Relaxed structures from a DFT study of MeNH2 adsorbed on Ir(111), with a quarter layer of O in fcc hollows (2×2)

They can include metastable forms and reference structures, such as a clean host or a free molecule. Learned potentials proposed many of the starting structures, and made any amorphous part.

A slab (CH5Ir64NO4), relaxed in r2SCAN+rVV10 with the first 32 atoms held:
75
Lattice="10.8437 0 0 -5.4218 9.3909 0 0 0 25" pbc="T T F"
Ir 0 1.565 5
Ir 2.711 1.565 5
Ir 5.422 1.565 5
Ir 8.133 1.565 5
Ir -1.355 3.913 5
Ir 1.355 3.913 5
Ir 4.066 3.913 5
Ir 6.777 3.913 5
Ir -2.711 6.261 5
Ir 0 6.261 5
Ir 2.711 6.261 5
Ir 5.422 6.261 5
Ir -4.066 8.608 5
Ir -1.355 8.608 5
Ir 1.355 8.608 5
Ir 4.066 8.608 5
Ir 1.355 0.783 7.213
Ir 4.066 0.783 7.213
Ir 6.777 0.783 7.213
Ir 9.488 0.783 7.213
Ir 0 3.13 7.213
Ir 2.711 3.13 7.213
Ir 5.422 3.13 7.213
Ir 8.133 3.13 7.213
Ir -1.355 5.478 7.213
Ir 1.355 5.478 7.213
Ir 4.066 5.478 7.213
Ir 6.777 5.478 7.213
Ir -2.711 7.826 7.213
Ir 0 7.826 7.213
Ir 2.711 7.826 7.213
Ir 5.422 7.826 7.213
Ir -1.352 2.348 9.381
Ir 1.363 2.346 9.404
Ir 4.073 2.349 9.383
Ir 6.78 2.341 9.401
Ir -2.704 4.69 9.379
Ir 0 4.689 9.377
Ir 2.719 4.693 9.379
Ir 5.423 4.692 9.383
Ir -4.065 7.044 9.382
Ir -1.349 7.042 9.397
Ir 1.358 7.05 9.4
Ir 4.065 7.043 9.401
Ir -5.418 9.387 9.378
Ir -2.711 9.386 9.378
Ir 0.01 9.384 9.395
Ir 2.701 9.382 9.411
Ir 0.069 1.602 11.63
Ir 2.664 1.595 11.633
Ir 5.474 1.611 11.627
Ir 8.08 1.608 11.625
Ir -1.352 3.909 11.561
Ir 1.359 3.857 11.633
Ir 4.067 3.912 11.56
Ir 6.778 3.854 11.632
Ir -2.665 6.285 11.628
Ir -0.069 6.273 11.608
Ir 2.772 6.28 11.625
Ir 5.369 6.291 11.635
Ir -1.382 8.539 11.611
Ir 4.079 8.544 11.625
Ir -4.067 8.609 11.558
Ir 1.351 8.602 11.659
O 9.507 0.796 12.831
O 6.777 5.477 12.849
O 4.081 0.769 12.857
O 1.35 5.495 12.86
N 1.122 8.477 13.792
H 1.002 7.481 13.972
H 0.221 8.916 13.976
H 7.663 0.7 14.542
H 3.09 8.54 14.53
C 2.135 9.024 14.719
H 1.823 8.845 15.75

A slab (CH5Ir64NO4), relaxed in rev-vdW-DF2 with the first 32 atoms held:
75
Lattice="10.9141 0 0 -5.4571 9.4519 0 0 0 25.1625" pbc="T T F"
Ir 0 1.575 5.032
Ir 2.729 1.575 5.032
Ir 5.457 1.575 5.032
Ir 8.186 1.575 5.032
Ir -1.364 3.938 5.032
Ir 1.364 3.938 5.032
Ir 4.092 3.938 5.032
Ir 6.821 3.938 5.032
Ir -2.729 6.302 5.032
Ir 0 6.302 5.032
Ir 2.729 6.302 5.032
Ir 5.457 6.302 5.032
Ir -4.092 8.664 5.032
Ir -1.364 8.664 5.032
Ir 1.364 8.664 5.032
Ir 4.092 8.664 5.032
Ir 1.364 0.788 7.26
Ir 4.092 0.788 7.26
Ir 6.821 0.788 7.26
Ir 9.55 0.788 7.26
Ir 0 3.15 7.26
Ir 2.729 3.15 7.26
Ir 5.457 3.15 7.26
Ir 8.186 3.15 7.26
Ir -1.364 5.514 7.26
Ir 1.364 5.514 7.26
Ir 4.092 5.514 7.26
Ir 6.821 5.514 7.26
Ir -2.729 7.877 7.26
Ir 0 7.877 7.26
Ir 2.729 7.877 7.26
Ir 5.457 7.877 7.26
Ir -1.362 2.362 9.442
Ir 4.099 2.364 9.445
Ir -2.723 4.721 9.441
Ir 0 4.721 9.439
Ir 2.735 4.725 9.44
Ir 5.458 4.724 9.444
Ir -4.092 7.089 9.444
Ir -5.455 9.449 9.439
Ir -2.729 9.448 9.44
Ir 1.371 2.362 9.473
Ir 6.824 2.357 9.468
Ir -1.359 7.088 9.464
Ir 1.366 7.097 9.462
Ir 4.091 7.089 9.468
Ir 0.009 9.446 9.457
Ir 2.717 9.443 9.473
Ir -1.361 3.935 11.635
Ir 4.093 3.937 11.634
Ir -4.094 8.665 11.632
Ir 0.061 1.608 11.703
Ir 2.687 1.601 11.705
Ir 5.503 1.62 11.698
Ir 8.139 1.615 11.696
Ir 1.366 3.889 11.705
Ir 6.822 3.884 11.705
Ir -2.687 6.324 11.701
Ir -0.063 6.309 11.679
Ir 2.785 6.317 11.697
Ir 5.409 6.329 11.709
Ir -1.393 8.601 11.681
Ir 4.106 8.606 11.697
Ir 1.36 8.659 11.734
O 9.569 0.8 12.927
O 6.822 5.512 12.942
O 4.111 0.773 12.953
O 1.359 5.533 12.955
N 1.12 8.533 13.882
H 1.012 7.526 14.062
H 0.202 8.964 14.057
H 7.668 0.724 14.647
H 3.091 8.626 14.646
C 2.118 9.098 14.822
H 1.795 8.914 15.858

A slab (CH5Ir64NO4), relaxed in vdW-DF2 with the first 32 atoms held:
75
Lattice="11.2731 0 0 -5.6365 9.7628 0 0 0 25.99" pbc="T T F"
Ir 0 1.627 5.198
Ir 2.818 1.627 5.198
Ir 5.637 1.627 5.198
Ir 8.455 1.627 5.198
Ir -1.409 4.068 5.198
Ir 1.409 4.068 5.198
Ir 4.227 4.068 5.198
Ir 7.045 4.068 5.198
Ir -2.818 6.509 5.198
Ir 0 6.509 5.198
Ir 2.818 6.509 5.198
Ir 5.637 6.509 5.198
Ir -4.227 8.949 5.198
Ir -1.409 8.949 5.198
Ir 1.409 8.949 5.198
Ir 4.227 8.949 5.198
Ir 1.409 0.814 7.499
Ir 4.227 0.814 7.499
Ir 7.045 0.814 7.499
Ir 9.864 0.814 7.499
Ir 0 3.254 7.499
Ir 2.818 3.254 7.499
Ir 5.637 3.254 7.499
Ir 8.455 3.254 7.499
Ir -1.409 5.695 7.499
Ir 1.409 5.695 7.499
Ir 4.227 5.695 7.499
Ir 7.045 5.695 7.499
Ir -2.818 8.136 7.499
Ir 0 8.136 7.499
Ir 2.818 8.136 7.499
Ir 5.637 8.136 7.499
Ir -1.408 2.44 9.743
Ir 4.232 2.441 9.745
Ir -2.811 4.876 9.739
Ir 0 4.878 9.739
Ir 2.826 4.879 9.739
Ir 5.637 4.88 9.742
Ir -4.227 7.323 9.743
Ir -5.633 9.758 9.739
Ir -2.817 9.761 9.741
Ir 1.412 2.441 9.774
Ir 7.044 2.436 9.767
Ir -1.407 7.324 9.762
Ir 1.41 7.33 9.769
Ir 4.222 7.324 9.767
Ir 0.011 9.755 9.761
Ir 2.805 9.754 9.78
Ir -1.402 4.063 12.004
Ir 4.231 4.066 12.004
Ir -4.226 8.952 12.002
Ir 0.109 1.689 12.113
Ir 2.731 1.685 12.116
Ir 5.724 1.701 12.103
Ir 8.359 1.703 12.096
Ir 1.417 3.971 12.117
Ir 7.047 3.978 12.11
Ir -2.745 6.549 12.106
Ir -0.116 6.543 12.083
Ir 2.922 6.544 12.1
Ir 5.551 6.557 12.113
Ir -1.439 8.835 12.087
Ir 4.246 8.835 12.096
Ir 1.411 8.945 12.116
O 9.875 0.823 13.228
O 4.243 0.798 13.264
O 1.401 5.717 13.268
O 7.044 5.696 13.28
N 1.195 8.827 14.36
H 1.071 7.831 14.547
H 0.297 9.274 14.552
H 7.984 0.682 15.113
H 3.182 8.884 15.106
C 2.234 9.38 15.296
H 1.925 9.21 16.329

A slab (CH5Ir64NO4), relaxed in RPBE with the first 32 atoms held:
75
Lattice="10.9911 0 0 -5.4956 9.5186 0 0 0 25.34" pbc="T T F"
Ir 0 1.586 5.068
Ir 2.748 1.586 5.068
Ir 5.496 1.586 5.068
Ir 8.244 1.586 5.068
Ir -1.373 3.966 5.068
Ir 1.373 3.966 5.068
Ir 4.121 3.966 5.068
Ir 6.869 3.966 5.068
Ir -2.748 6.346 5.068
Ir 0 6.346 5.068
Ir 2.748 6.346 5.068
Ir 5.496 6.346 5.068
Ir -4.121 8.725 5.068
Ir -1.373 8.725 5.068
Ir 1.373 8.725 5.068
Ir 4.121 8.725 5.068
Ir 1.373 0.794 7.311
Ir 4.121 0.794 7.311
Ir 6.869 0.794 7.311
Ir 9.617 0.794 7.311
Ir 0 3.173 7.311
Ir 2.748 3.173 7.311
Ir 5.496 3.173 7.311
Ir 8.244 3.173 7.311
Ir -1.373 5.553 7.311
Ir 1.373 5.553 7.311
Ir 4.121 5.553 7.311
Ir 6.869 5.553 7.311
Ir -2.748 7.932 7.311
Ir 0 7.932 7.311
Ir 2.748 7.932 7.311
Ir 5.496 7.932 7.311
Ir -1.372 2.38 9.505
Ir 1.381 2.378 9.535
Ir 4.128 2.381 9.507
Ir 6.873 2.373 9.533
Ir -2.742 4.755 9.503
Ir 0 4.754 9.501
Ir 2.755 4.758 9.502
Ir 5.497 4.756 9.506
Ir -4.12 7.139 9.506
Ir -1.367 7.139 9.531
Ir 1.376 7.149 9.529
Ir 4.12 7.139 9.534
Ir -5.493 9.514 9.502
Ir -2.747 9.514 9.503
Ir 0.011 9.512 9.522
Ir 2.735 9.509 9.538
Ir -1.371 3.963 11.709
Ir 4.122 3.965 11.708
Ir -4.121 8.726 11.707
Ir 0.062 1.62 11.784
Ir 2.701 1.615 11.785
Ir 5.542 1.633 11.777
Ir 8.196 1.628 11.777
Ir 1.376 3.912 11.785
Ir 6.87 3.913 11.785
Ir -2.705 6.369 11.783
Ir -0.063 6.355 11.761
Ir 2.805 6.361 11.777
Ir 5.447 6.373 11.789
Ir -1.4 8.663 11.764
Ir 1.373 8.722 11.835
Ir 4.136 8.668 11.776
O 4.131 0.786 13.042
O 9.637 0.807 13.019
O 1.37 5.559 13.044
O 6.87 5.552 13.037
N 1.131 8.604 14.034
H 0.902 7.619 14.186
H 0.271 9.131 14.209
H 7.883 0.562 14.908
H 3.085 8.443 14.851
C 2.17 9.015 15.025
H 1.802 8.823 16.044
